Relaxed structures: P212121 GeF2(101) on R-3 MgTiO3(0001)

1 cell of GeF2(101) on 2 of MgTiO3(0001), with [010] along [1-210]; the film is strained by −0.9% and −3.9% in the plane and +4.3% along its normal. The learned potential PET-MAD placed the film on the substrate, for up to three pairs of terminations. DFT then relaxed up to 6 Å on each side of the interface, with the rest of the substrate held and the rest of the film rigid, and the same atoms of each slab alone.

The interface (40 F, 20 Ge, 16 Mg, 48 O and 16 Ti atoms), relaxed in r2SCAN+rVV10:
140
Lattice="5.0446 0 0 0 8.7375 0 0 0 51.2" pbc="T T F"
Mg 2.519 4.367 6.581
Mg 5.042 8.736 6.581
O 1.862 0.048 6.91
O 4.069 1.589 6.91
O 1.63 2.729 6.912
O 4.384 4.417 6.91
O 1.547 5.957 6.91
O 4.152 7.098 6.912
Ti 5.041 2.912 7.734
Ti 2.519 7.28 7.734
Ti 2.519 1.456 8.243
Ti 5.042 5.825 8.243
O 0.848 1.59 9.108
O 3.476 2.838 9.107
O 0.72 4.308 9.107
O 3.37 5.959 9.108
O 0.954 7.207 9.107
O 3.242 8.677 9.107
Mg 0 0.001 10.059
Mg 2.522 4.369 10.059
Mg 0 2.913 10.601
Mg 2.522 7.282 10.601
O 1.538 0.084 11.524
O 4.203 1.29 11.524
O 1.826 2.995 11.524
O 4.061 4.453 11.524
O 1.681 5.659 11.524
O 4.348 7.363 11.524
Ti 2.522 1.456 12.326
Ti 0 5.825 12.326
Ti 0 0 12.94
Ti 2.522 4.369 12.94
O 3.364 0.166 13.742
O 0.984 1.372 13.742
O 3.219 2.83 13.742
O 0.842 4.535 13.742
O 3.506 5.741 13.742
O 0.697 7.199 13.742
Mg 0 2.913 14.638
Mg 2.522 7.281 14.638
Mg 2.522 1.456 15.23
Mg 0 5.825 15.23
O 4.348 1.538 16.126
O 1.538 2.996 16.126
O 4.203 4.203 16.126
O 1.826 5.907 16.126
O 4.061 7.365 16.126
O 1.681 8.572 16.126
Ti 0 0 16.928
Ti 2.522 4.369 16.928
Ti 0 2.913 17.542
Ti 2.522 7.281 17.542
O 0.697 1.374 18.344
O 3.364 3.078 18.344
O 0.984 4.285 18.344
O 3.219 5.743 18.344
O 0.842 7.447 18.344
O 3.506 8.654 18.344
Mg 2.528 1.455 19.248
Mg 5.039 5.83 19.229
Mg 2.533 4.387 19.814
Mg 5.037 8.712 19.878
O 1.711 2.759 20.711
O 4.335 4.409 20.728
O 1.554 5.92 20.725
O 4.149 7.083 20.736
O 1.838 0.081 20.778
O 4.084 1.55 20.779
Ti 0.09 2.929 21.525
Ti 2.49 7.275 21.667
Ti 0.032 5.821 22.071
Ti 2.589 1.372 22.155
O 0.759 4.298 22.88
O 0.917 7.141 22.923
O 3.214 8.656 22.94
O 0.917 1.698 22.965
O 3.57 2.757 23.131
O 3.47 6.03 23.052
Mg 2.54 4.434 23.699
Mg 4.366 7.584 24.213
Ge 0.006 2.416 24.438
F 4.745 0.578 25.047
F 2.557 4.279 25.595
F 0.254 6.452 25.582
F 2.92 7.621 25.631
Ge 2.414 0.509 26.362
F 0.36 3.981 27.059
F 1.061 8.223 27.348
Ge 0.097 6.513 27.431
Ge 2.123 3.897 27.454
F 1.946 5.823 27.664
F 3.491 0.334 27.797
Ge 0.307 1.288 29.521
F 0.796 4.155 29.759
F 4.924 8.33 30.056
F 3.936 5.843 30.458
Ge 2.792 7.315 30.489
F 4.034 1.958 30.662
F 1.55 1.251 31.152
Ge 0.269 4.588 31.437
F 1.451 6.054 31.445
F 2.304 3.576 31.935
F 3.287 7.756 32.229
Ge 2.776 1.888 32.457
Ge 0.239 7.992 33.479
F 0.779 2.177 33.704
F 4.827 6.3 34.004
F 3.961 3.844 34.498
Ge 2.791 5.321 34.498
F 4.046 8.663 34.763
F 1.55 7.933 35.173
Ge 0.269 2.533 35.458
F 1.451 3.998 35.466
F 2.304 1.521 35.956
F 3.287 5.701 36.25
Ge 2.776 8.57 36.478
Ge 0.239 5.937 37.501
F 0.779 0.121 37.725
F 4.827 4.245 38.025
F 3.961 1.788 38.519
Ge 2.791 3.266 38.519
F 4.046 6.608 38.784
F 1.55 5.877 39.195
Ge 0.27 0.507 39.476
F 1.395 2.018 39.502
F 2.366 8.245 39.981
F 3.326 3.691 40.23
Ge 2.803 6.538 40.461
Ge 0.227 3.845 41.689
F 4.876 2.118 41.982
F 0.733 6.82 41.99
Ge 2.653 1.152 42.7
F 3.808 8.35 42.74
F 3.804 4.354 42.883
F 1.296 3.783 43.564
F 1.293 0.003 43.723
Ge 0.174 7.231 43.683
F 2.321 6.112 44.178
F 3.262 1.704 44.28
Ge 2.784 4.394 44.572

The strained slab of P212121 GeF2(101) alone (40 F and 20 Ge atoms), relaxed in r2SCAN+rVV10:
60
Lattice="5.0446 0 0 0 8.7375 0 0 0 33.6" pbc="T T F"
Ge 0.25 3.472 7.239
F 4.827 1.754 7.646
F 0.733 6.077 7.552
F 3.852 7.825 8.05
Ge 2.744 0.6 8.12
F 3.832 4.087 8.261
F 1.296 3.473 8.918
Ge 0.152 6.68 9.125
F 1.324 8.201 9.054
F 3.285 0.983 9.828
F 2.344 5.717 9.837
Ge 2.739 3.986 10.125
Ge 0.274 1.289 11.304
F 0.803 4.16 11.546
F 4.872 8.325 11.83
F 3.93 5.833 12.296
Ge 2.805 7.348 12.296
F 4.058 1.965 12.53
F 1.554 1.247 12.979
Ge 0.273 4.585 13.264
F 1.455 6.05 13.271
F 2.308 3.573 13.762
F 3.291 7.753 14.056
Ge 2.78 1.885 14.283
Ge 0.243 7.989 15.306
F 0.783 2.173 15.53
F 4.831 6.296 15.831
F 3.966 3.84 16.325
Ge 2.795 5.318 16.324
F 4.05 8.66 16.59
F 1.554 7.929 17
Ge 0.273 2.529 17.285
F 1.455 3.995 17.293
F 2.308 1.518 17.783
F 3.291 5.698 18.077
Ge 2.78 8.567 18.304
Ge 0.243 5.933 19.327
F 0.783 0.118 19.552
F 4.831 4.241 19.852
F 3.966 1.785 20.346
Ge 2.795 3.263 20.345
F 4.05 6.605 20.611
F 1.554 5.874 21.021
Ge 0.274 0.504 21.302
F 1.399 2.015 21.329
F 2.37 8.242 21.808
F 3.331 3.687 22.056
Ge 2.807 6.535 22.288
Ge 0.231 3.841 23.515
F 4.88 2.115 23.809
F 0.737 6.817 23.816
Ge 2.657 1.149 24.526
F 3.812 8.346 24.567
F 3.808 4.35 24.71
F 1.301 3.779 25.391
F 1.297 0 25.55
Ge 0.178 7.228 25.51
F 2.325 6.109 26.004
F 3.266 1.701 26.106
Ge 2.788 4.39 26.398
